Relaxed structures from a DFT study of Al on Si's site at the Frank partial of interstitial type in Si (Fd-3m)

They can include metastable forms and reference structures, such as a clean host or a free molecule. Learned potentials proposed many of the starting structures, and made any amorphous part.

The defect in the dipole's cell (AlSi623, charge -1), relaxed in r2SCAN:
624
Lattice="20.0514 -20.3168 -0.0005 20.2121 20.3168 -0.0013 0 0 15.3992" pbc="T T T"
Si 25.357 -12.39 0.02
Si 18.646 -9.761 0.018
Si 14.117 -9.162 0.003
Si 20.894 -9.012 0.038
Si 14.135 -6.771 0.042
Si 25.564 6.79 0.039
Si 18.798 9.021 0.038
Si 25.578 9.181 0.001
Si 21.046 9.771 0.016
Si 14.334 12.403 0.02
Si 25.372 -10.047 0.057
Si 27.657 -9.515 0.101
Si 27.653 -7.134 0.116
Si 20.919 -6.663 0.078
Si 29.918 -6.552 0.129
Si 23.195 -5.974 0.098
Si 16.368 -5.898 0.067
Si 23.248 -3.602 0.137
Si 16.383 -3.518 0.117
Si 11.799 -2.813 0.12
Si 18.661 -2.737 0.127
Si 21.04 2.749 0.125
Si 27.933 2.894 0.093
Si 23.319 3.53 0.113
Si 16.452 3.604 0.138
Si 23.33 5.911 0.064
Si 16.495 5.981 0.099
Si 9.777 6.564 0.131
Si 18.774 6.669 0.077
Si 12.041 7.144 0.118
Si 12.037 9.526 0.101
Si 14.321 10.059 0.058
Si 29.932 -4.157 0.181
Si 25.523 -2.876 0.159
Si 18.711 -0.364 0.19
Si 20.986 0.376 0.189
Si 14.165 2.895 0.166
Si 9.757 4.166 0.176
Si 25.508 -0.465 0.259
Si 14.174 0.473 0.279
Si 11.914 -0.295 0.425
Al 27.836 0.342 0.443
Si 8.301 -1.339 1.473
Si 31.362 1.335 1.482
Si 6.013 -1.135 1.598
Si 33.654 1.15 1.602
Si 35.843 -1.942 1.739
Si 33.734 -1.112 1.661
Si 5.954 1.126 1.655
Si 3.844 1.957 1.739
Si 37.81 1.979 1.734
Si 22.087 18.351 1.732
Si 19.94 19.159 1.75
Si 19.745 -19.146 1.751
Si 17.559 -15.996 1.837
Si 6.385 -4.767 1.84
Si 8.504 -3.635 1.839
Si 31.182 3.642 1.829
Si 33.3 4.777 1.841
Si 22.13 16.009 1.835
Si 24.118 -16.06 1.869
Si 19.754 -15.204 1.854
Si 13.078 -13.212 1.867
Si 26.442 -13.25 1.944
Si 19.753 -12.873 1.897
Si 15.261 -12.234 1.888
Si 21.987 -12.144 1.919
Si 15.272 -9.876 1.925
Si 10.807 -9.574 1.892
Si 17.499 -9.019 1.946
Si 10.855 -7.196 1.888
Si 33.328 -4.728 1.899
Si 35.623 -4.243 1.869
Si 6.362 4.741 1.897
Si 28.838 7.217 1.888
Si 22.194 9.031 1.945
Si 28.885 9.593 1.892
Si 24.422 9.891 1.923
Si 17.704 12.156 1.918
Si 24.429 12.248 1.886
Si 19.938 12.885 1.896
Si 26.613 13.224 1.865
Si 13.251 13.262 1.944
Si 19.935 15.216 1.853
Si 28.74 -10.437 2.029
Si 22.01 -9.808 1.96
Si 24.285 -9.18 1.984
Si 31 -7.493 2.038
Si 24.309 -6.817 2.018
Si 17.518 -6.657 1.988
Si 26.588 -6.192 2.043
Si 12.976 -6.032 1.971
Si 19.78 -5.881 2.006
Si 12.967 -3.595 2.035
Si 19.816 -3.517 2.048
Si 15.227 -2.737 2.049
Si 24.482 2.744 2.038
Si 19.885 3.528 2.046
Si 26.741 3.628 2.012
Si 19.916 5.893 2.005
Si 26.713 6.056 1.977
Si 13.108 6.208 2.046
Si 22.179 6.669 1.985
Si 15.388 6.828 2.02
Si 8.694 7.5 2.04
Si 15.409 9.192 1.984
Si 17.684 9.82 1.96
Si 10.955 10.446 2.029
Si 26.627 -3.784 2.074
Si 22.103 -2.785 2.063
Si 22.119 -0.406 2.13
Si 17.569 0.421 2.123
Si 17.596 2.798 2.066
Si 10.792 3.158 2.136
Si 13.07 3.801 2.082
Si 28.912 -3.161 2.161
Si 15.303 -0.341 2.176
Si 24.383 0.343 2.155
Si 10.877 0.719 2.425
Si 28.869 -0.744 2.466
Si 8.826 -0.068 3.335
Si 30.886 0.07 3.37
Si 5.035 -1.926 3.545
Si 34.645 1.936 3.546
Si 32.558 -1.585 3.594
Si 2.881 -1.157 3.647
Si 36.802 1.171 3.647
Si 7.154 1.597 3.575
Si 20.758 -18.343 3.68
Si 36.843 -1.143 3.665
Si 2.844 1.156 3.663
Si 18.929 18.356 3.68
Si 20.831 -16 3.775
Si 23.047 -15.262 3.797
Si 16.463 -15.23 3.767
Si 16.429 -12.908 3.809
Si 23.078 -12.948 3.841
Si 18.642 -12.1 3.826
Si 11.954 -10.235 3.817
Si 9.706 -6.541 3.803
Si 5.182 -4.215 3.755
Si 9.727 -4.151 3.788
Si 32.249 -3.871 3.823
Si 7.445 3.882 3.819
Si 29.965 4.161 3.781
Si 34.508 4.227 3.755
Si 29.987 6.553 3.8
Si 32.12 7.717 3.795
Si 27.738 10.252 3.817
Si 21.05 12.112 3.825
Si 27.783 12.615 3.796
Si 23.262 12.922 3.807
Si 16.614 12.96 3.84
Si 23.225 15.243 3.765
Si 16.643 15.275 3.796
Si 18.859 16.013 3.774
Si 25.357 -12.39 3.869
Si 25.373 -10.047 3.907
Si 18.648 -9.759 3.868
Si 14.114 -9.167 3.853
Si 20.897 -9.008 3.888
Si 14.133 -6.774 3.892
Si 20.923 -6.657 3.927
Si 23.202 -5.967 3.947
Si 16.367 -5.9 3.916
Si 23.328 5.91 3.914
Si 16.495 5.98 3.948
Si 18.774 6.669 3.926
Si 25.559 6.798 3.893
Si 18.797 9.021 3.887
Si 25.576 9.187 3.855
Si 21.046 9.771 3.866
Si 14.322 10.058 3.907
Si 14.335 12.402 3.87
Si 27.657 -9.516 3.95
Si 27.655 -7.133 3.964
Si 29.925 -6.567 3.986
Si 29.94 -4.179 4.033
Si 23.247 -3.591 3.985
Si 16.382 -3.519 3.967
Si 25.534 -2.88 4.009
Si 11.799 -2.813 3.97
Si 18.66 -2.738 3.976
Si 18.704 -0.365 4.044
Si 20.976 0.377 4.041
Si 21.04 2.749 3.974
Si 27.895 2.818 3.954
Si 14.165 2.894 4.016
Si 23.322 3.528 3.955
Si 16.452 3.604 3.988
Si 9.757 4.166 4.026
Si 9.776 6.563 3.98
Si 12.041 7.144 3.967
Si 12.038 9.526 3.951
Si 25.528 -0.458 4.11
Si 14.174 0.473 4.128
Si 11.913 -0.295 4.275
Si 27.801 0.288 4.278
Si 8.3 -1.338 5.322
Si 31.402 1.347 5.339
Si 6.013 -1.135 5.447
Si 33.75 -1.114 5.523
Si 5.953 1.127 5.505
Si 33.687 1.148 5.461
Si 19.745 -19.146 5.601
Si 35.856 -1.946 5.597
Si 3.843 1.957 5.589
Si 37.81 1.979 5.583
Si 22.087 18.352 5.582
Si 19.94 19.16 5.601
Si 24.118 -16.06 5.719
Si 17.56 -15.996 5.686
Si 19.754 -15.203 5.704
Si 13.079 -13.211 5.717
Si 19.754 -12.872 5.747
Si 15.262 -12.234 5.738
Si 10.807 -9.577 5.741
Si 10.855 -7.197 5.737
Si 6.385 -4.766 5.69
Si 33.332 -4.73 5.748
Si 35.627 -4.245 5.721
Si 8.503 -3.634 5.689
Si 31.187 3.646 5.684
Si 6.362 4.741 5.747
Si 33.305 4.779 5.69
Si 28.839 7.209 5.734
Si 28.885 9.589 5.739
Si 24.428 12.25 5.737
Si 19.938 12.885 5.746
Si 26.612 13.225 5.716
Si 19.936 15.216 5.703
Si 22.13 16.01 5.684
Si 26.442 -13.25 5.793
Si 21.988 -12.143 5.769
Si 15.272 -9.876 5.775
Si 22.011 -9.807 5.81
Si 24.286 -9.179 5.834
Si 17.5 -9.019 5.796
Si 17.519 -6.657 5.837
Si 12.976 -6.034 5.82
Si 26.717 6.044 5.815
Si 22.178 6.668 5.834
Si 22.193 9.031 5.794
Si 15.409 9.191 5.834
Si 17.684 9.82 5.809
Si 24.42 9.894 5.775
Si 17.704 12.155 5.768
Si 13.253 13.26 5.796
Si 28.74 -10.438 5.879
Si 31.003 -7.499 5.893
Si 24.309 -6.815 5.868
Si 26.59 -6.196 5.893
Si 19.781 -5.881 5.855
Si 26.626 -3.787 5.927
Si 12.966 -3.596 5.885
Si 19.814 -3.517 5.897
Si 22.102 -2.786 5.913
Si 15.226 -2.737 5.899
Si 24.471 2.747 5.892
Si 17.596 2.798 5.916
Si 19.885 3.529 5.895
Si 26.732 3.604 5.872
Si 13.07 3.8 5.931
Si 19.915 5.893 5.855
Si 13.108 6.207 5.895
Si 15.387 6.828 5.87
Si 8.694 7.499 5.89
Si 10.957 10.441 5.882
Si 28.906 -3.145 5.983
Si 22.127 -0.409 5.968
Si 15.3 -0.341 6.028
Si 24.397 0.35 6.012
Si 17.565 0.421 5.974
Si 10.791 3.158 5.985
Si 28.814 -0.702 6.283
Si 10.876 0.719 6.274
Si 8.826 -0.068 7.184
Si 30.864 0.082 7.199
Si 5.035 -1.924 7.395
Si 32.537 -1.583 7.435
Si 7.153 1.597 7.425
Si 34.658 1.939 7.406
Si 20.757 -18.342 7.531
Si 2.88 -1.157 7.498
Si 36.848 -1.142 7.522
Si 2.843 1.156 7.514
Si 36.811 1.171 7.502
Si 18.933 18.355 7.534
Si 20.831 -16 7.625
Si 23.048 -15.262 7.646
Si 16.465 -15.229 7.617
Si 5.181 -4.213 7.605
Si 9.727 -4.151 7.637
Si 29.966 4.162 7.634
Si 34.509 4.23 7.606
Si 32.12 7.716 7.645
Si 27.783 12.613 7.644
Si 23.224 15.246 7.615
Si 16.646 15.273 7.648
Si 18.861 16.013 7.625
Si 16.43 -12.907 7.658
Si 23.078 -12.948 7.69
Si 25.357 -12.39 7.719
Si 18.643 -12.099 7.676
Si 11.954 -10.236 7.666
Si 18.649 -9.758 7.717
Si 14.114 -9.167 7.703
Si 20.897 -9.008 7.738
Si 14.133 -6.774 7.742
Si 9.706 -6.542 7.652
Si 32.248 -3.871 7.669
Si 7.444 3.882 7.669
Si 29.985 6.554 7.651
Si 25.563 6.786 7.738
Si 18.796 9.021 7.737
Si 25.578 9.18 7.7
Si 21.045 9.772 7.716
Si 27.739 10.248 7.664
Si 21.049 12.113 7.674
Si 14.337 12.401 7.721
Si 23.26 12.926 7.656
Si 16.616 12.959 7.691
Si 25.373 -10.046 7.757
Si 27.658 -9.516 7.8
Si 27.654 -7.134 7.815
Si 20.923 -6.657 7.777
Si 29.919 -6.555 7.828
Si 23.202 -5.968 7.797
Si 16.367 -5.9 7.766
Si 23.246 -3.591 7.837
Si 16.382 -3.519 7.817
Si 11.798 -2.813 7.819
Si 18.66 -2.738 7.826
Si 21.037 2.75 7.825
Si 27.892 2.825 7.815
Si 23.317 3.529 7.812
Si 16.451 3.604 7.838
Si 23.328 5.91 7.763
Si 16.494 5.981 7.798
Si 9.776 6.562 7.83
Si 18.773 6.67 7.776
Si 12.042 7.14 7.817
Si 12.04 9.519 7.801
Si 14.322 10.057 7.758
Si 29.935 -4.156 7.874
Si 25.533 -2.882 7.863
Si 18.71 -0.365 7.889
Si 20.987 0.377 7.887
Si 14.164 2.895 7.866
Si 9.757 4.166 7.875
Si 25.518 -0.459 7.972
Si 14.17 0.473 7.979
Si 11.911 -0.295 8.125
Si 27.779 0.305 8.127
Si 8.301 -1.338 9.172
Si 31.387 1.349 9.184
Si 6.013 -1.135 9.297
Si 33.674 1.149 9.306
Si 35.84 -1.943 9.444
Si 33.728 -1.114 9.369
Si 5.953 1.126 9.355
Si 3.844 1.957 9.439
Si 37.812 1.98 9.439
Si 22.089 18.351 9.434
Si 19.747 -19.146 9.453
Si 17.561 -15.995 9.536
Si 6.385 -4.766 9.539
Si 8.503 -3.634 9.539
Si 31.187 3.648 9.538
Si 33.305 4.78 9.54
Si 22.13 16.01 9.535
Si 19.942 19.16 9.454
Si 24.117 -16.061 9.569
Si 19.755 -15.203 9.554
Si 26.442 -13.251 9.643
Si 13.079 -13.21 9.567
Si 19.754 -12.872 9.597
Si 15.262 -12.233 9.587
Si 21.988 -12.143 9.618
Si 15.272 -9.876 9.625
Si 10.807 -9.576 9.59
Si 17.5 -9.019 9.645
Si 10.855 -7.197 9.586
Si 33.331 -4.729 9.598
Si 35.626 -4.245 9.568
Si 6.361 4.741 9.597
Si 28.839 7.21 9.586
Si 22.193 9.031 9.643
Si 28.885 9.589 9.588
Si 24.419 9.895 9.619
Si 17.705 12.155 9.619
Si 24.428 12.251 9.583
Si 19.939 12.885 9.597
Si 26.612 13.225 9.563
Si 13.252 13.261 9.644
Si 19.936 15.216 9.554
Si 28.74 -10.439 9.728
Si 22.01 -9.808 9.66
Si 24.286 -9.18 9.684
Si 31.002 -7.5 9.733
Si 24.308 -6.816 9.719
Si 17.518 -6.657 9.687
Si 26.589 -6.197 9.744
Si 12.976 -6.033 9.67
Si 19.781 -5.881 9.706
Si 12.966 -3.596 9.734
Si 19.814 -3.517 9.747
Si 15.226 -2.737 9.749
Si 24.469 2.748 9.747
Si 19.884 3.529 9.746
Si 26.731 3.605 9.735
Si 19.915 5.893 9.704
Si 26.716 6.046 9.668
Si 13.108 6.207 9.746
Si 22.177 6.669 9.684
Si 15.388 6.828 9.72
Si 8.694 7.499 9.74
Si 15.409 9.191 9.685
Si 17.684 9.82 9.66
Si 10.957 10.44 9.726
Si 26.625 -3.789 9.78
Si 28.906 -3.149 9.834
Si 22.102 -2.786 9.766
Si 22.123 -0.409 9.821
Si 17.566 0.421 9.82
Si 17.595 2.799 9.765
Si 10.791 3.158 9.835
Si 13.07 3.8 9.782
Si 15.301 -0.341 9.874
Si 24.391 0.35 9.874
Si 28.811 -0.704 10.115
Si 10.876 0.719 10.125
Si 8.826 -0.068 11.035
Si 30.85 0.09 11.051
Si 5.038 -1.926 11.245
Si 32.521 -1.58 11.286
Si 2.884 -1.157 11.348
Si 7.154 1.597 11.275
Si 34.644 1.937 11.256
Si 20.76 -18.343 11.382
Si 36.838 -1.143 11.369
Si 2.846 1.156 11.364
Si 36.8 1.171 11.351
Si 18.925 18.356 11.382
Si 20.831 -16 11.475
Si 23.047 -15.262 11.496
Si 16.465 -15.229 11.466
Si 16.43 -12.907 11.508
Si 23.078 -12.949 11.54
Si 18.642 -12.099 11.525
Si 11.954 -10.234 11.516
Si 9.706 -6.54 11.501
Si 5.182 -4.215 11.455
Si 9.727 -4.15 11.486
Si 32.246 -3.871 11.517
Si 7.445 3.882 11.519
Si 29.965 4.164 11.487
Si 34.509 4.229 11.456
Si 29.987 6.556 11.502
Si 32.121 7.718 11.495
Si 25.575 9.189 11.545
Si 27.738 10.253 11.512
Si 21.05 12.112 11.525
Si 27.783 12.616 11.492
Si 23.262 12.922 11.506
Si 16.614 12.961 11.541
Si 23.226 15.243 11.465
Si 16.642 15.275 11.498
Si 18.858 16.013 11.474
Si 25.357 -12.391 11.569
Si 25.372 -10.049 11.606
Si 18.648 -9.759 11.567
Si 27.656 -9.519 11.65
Si 14.114 -9.166 11.552
Si 20.896 -9.009 11.588
Si 14.133 -6.774 11.591
Si 20.922 -6.658 11.627
Si 23.201 -5.968 11.648
Si 16.367 -5.9 11.616
Si 23.327 5.912 11.612
Si 16.495 5.98 11.648
Si 18.774 6.669 11.627
Si 25.557 6.802 11.582
Si 18.797 9.021 11.588
Si 21.046 9.771 11.566
Si 14.321 10.058 11.607
Si 14.335 12.402 11.57
Si 27.653 -7.138 11.666
Si 29.921 -6.57 11.668
Si 29.94 -4.184 11.715
Si 23.246 -3.592 11.688
Si 16.382 -3.519 11.666
Si 25.533 -2.883 11.716
Si 11.799 -2.813 11.669
Si 18.66 -2.738 11.676
Si 18.704 -0.365 11.736
Si 20.976 0.377 11.735
Si 21.038 2.75 11.675
Si 27.893 2.824 11.675
Si 14.165 2.894 11.716
Si 23.319 3.53 11.668
Si 16.452 3.604 11.688
Si 9.757 4.166 11.725
Si 9.776 6.563 11.68
Si 12.041 7.144 11.668
Si 12.037 9.525 11.651
Si 25.518 -0.459 11.829
Si 14.174 0.473 11.828
Si 11.914 -0.295 11.974
Si 27.785 0.29 11.971
Si 8.301 -1.339 13.023
Si 31.366 1.354 13.047
Si 6.014 -1.135 13.148
Si 33.718 -1.11 13.219
Si 5.954 1.126 13.205
Si 33.656 1.152 13.159
Si 19.745 -19.146 13.301
Si 35.831 -1.941 13.293
Si 3.845 1.957 13.289
Si 37.809 1.979 13.285
Si 22.088 18.351 13.282
Si 19.941 19.159 13.3
Si 24.118 -16.06 13.419
Si 17.559 -15.996 13.386
Si 19.753 -15.204 13.404
Si 13.081 -13.207 13.416
Si 19.752 -12.873 13.447
Si 15.263 -12.232 13.437
Si 10.807 -9.574 13.439
Si 10.855 -7.195 13.436
Si 6.386 -4.767 13.389
Si 33.327 -4.728 13.448
Si 35.622 -4.242 13.419
Si 8.504 -3.635 13.389
Si 31.188 3.659 13.393
Si 6.362 4.741 13.447
Si 33.306 4.783 13.388
Si 28.838 7.218 13.434
Si 28.884 9.594 13.436
Si 24.43 12.248 13.435
Si 19.939 12.885 13.446
Si 26.613 13.224 13.414
Si 19.935 15.216 13.403
Si 22.13 16.009 13.384
Si 26.442 -13.25 13.493
Si 21.986 -12.145 13.468
Si 15.272 -9.874 13.474
Si 22.008 -9.81 13.51
Si 24.283 -9.182 13.533
Si 17.5 -9.018 13.495
Si 17.518 -6.657 13.537
Si 12.976 -6.032 13.52
Si 26.71 6.062 13.503
Si 22.179 6.669 13.535
Si 22.194 9.031 13.494
Si 15.409 9.192 13.534
Si 17.684 9.82 13.51
Si 24.422 9.891 13.472
Si 17.704 12.156 13.468
Si 13.25 13.263 13.494
Si 28.739 -10.437 13.579
Si 30.999 -7.492 13.588
Si 24.306 -6.82 13.57
Si 26.585 -6.199 13.592
Si 19.78 -5.881 13.556
Si 26.629 -3.793 13.63
Si 12.967 -3.595 13.584
Si 19.815 -3.517 13.597
Si 22.102 -2.786 13.617
Si 15.227 -2.737 13.599
Si 24.478 2.747 13.597
Si 17.596 2.799 13.615
Si 19.885 3.529 13.597
Si 26.733 3.641 13.582
Si 13.07 3.801 13.631
Si 19.916 5.893 13.555
Si 13.108 6.208 13.596
Si 15.388 6.828 13.57
Si 8.694 7.5 13.59
Si 10.955 10.446 13.579
Si 28.916 -3.175 13.662
Si 22.117 -0.407 13.661
Si 15.303 -0.341 13.726
Si 24.378 0.346 13.727
Si 17.569 0.422 13.672
Si 10.792 3.158 13.685
Si 28.809 -0.79 13.912
Si 10.877 0.719 13.974
Si 8.827 -0.068 14.885
Si 30.814 0.061 14.887
Si 5.036 -1.926 15.094
Si 32.516 -1.58 15.14
Si 7.155 1.597 15.125
Si 34.644 1.937 15.102
Si 20.758 -18.343 15.23
Si 2.881 -1.158 15.197
Si 36.842 -1.142 15.213
Si 2.844 1.155 15.213
Si 36.801 1.171 15.199
Si 18.928 18.356 15.228
Si 20.831 -16 15.324
Si 23.047 -15.262 15.346
Si 16.462 -15.231 15.317
Si 5.182 -4.215 15.305
Si 9.727 -4.151 15.337
Si 29.969 4.213 15.332
Si 34.506 4.228 15.306
Si 32.128 7.732 15.344
Si 27.784 12.613 15.344
Si 23.225 15.243 15.315
Si 16.642 15.275 15.346
Si 18.858 16.013 15.323
Si 16.428 -12.909 15.358
Si 23.078 -12.948 15.39
Si 18.64 -12.101 15.376
Si 11.958 -10.226 15.366
Si 9.707 -6.541 15.352
Si 32.244 -3.87 15.37
Si 7.445 3.882 15.368
Si 29.999 6.583 15.351
Si 27.74 10.249 15.365
Si 21.05 12.112 15.374
Si 23.262 12.922 15.356
Si 16.614 12.961 15.39
